Relaxed surfaces of Hf4InC3 (P63/mmc)

Miller indices refer to the conventional cell with roughly a = 3.3 Å, c = 25.4 Å. A slab's termination, or an adsorbate's site, needn't be the most stable one. Unless it was free, the lattice is the bulk crystal's, which may come from another functional.

A (0001) slab with In beyond the crystal's formula (C6Hf8In3), relaxed in r2SCAN:
17
Lattice="3.3107 0 0 -1.6553 2.8671 0 0 0 40.3676" pbc="T T F"
In 1.655 0.956 7.489
Hf 0 0 9.976
C 0 1.911 11.119
Hf 1.655 0.956 12.554
C 0 0 13.845
Hf 0 1.911 15.117
C 1.655 0.956 16.575
Hf 0 0 17.697
In 0 1.911 20.184
Hf 0 0 22.671
C 1.655 0.956 23.793
Hf 0 1.911 25.25
C 0 0 26.523
Hf 1.655 0.956 27.813
C 0 1.911 29.248
Hf 0 0 30.392
In 1.655 0.956 32.878

A (0001) slab with CHf2 beyond the crystal's formula (C7Hf10In2), relaxed in r2SCAN:
19
Lattice="3.3107 0 0 -1.6553 2.8671 0 0 0 42.935" pbc="T T F"
Hf 0 1.911 7.572
C 0 0 8.701
Hf 1.655 0.956 10.099
C 0 1.911 11.488
Hf 0 0 12.627
In 1.655 0.956 15.119
Hf 0 0 17.609
C 0 1.911 18.736
Hf 1.655 0.956 20.186
C 0 0 21.467
Hf 0 1.911 22.749
C 1.655 0.956 24.199
Hf 0 0 25.326
In 0 1.911 27.816
Hf 0 0 30.308
C 1.655 0.956 31.447
Hf 0 1.911 32.836
C 0 0 34.234
Hf 1.655 0.956 35.363
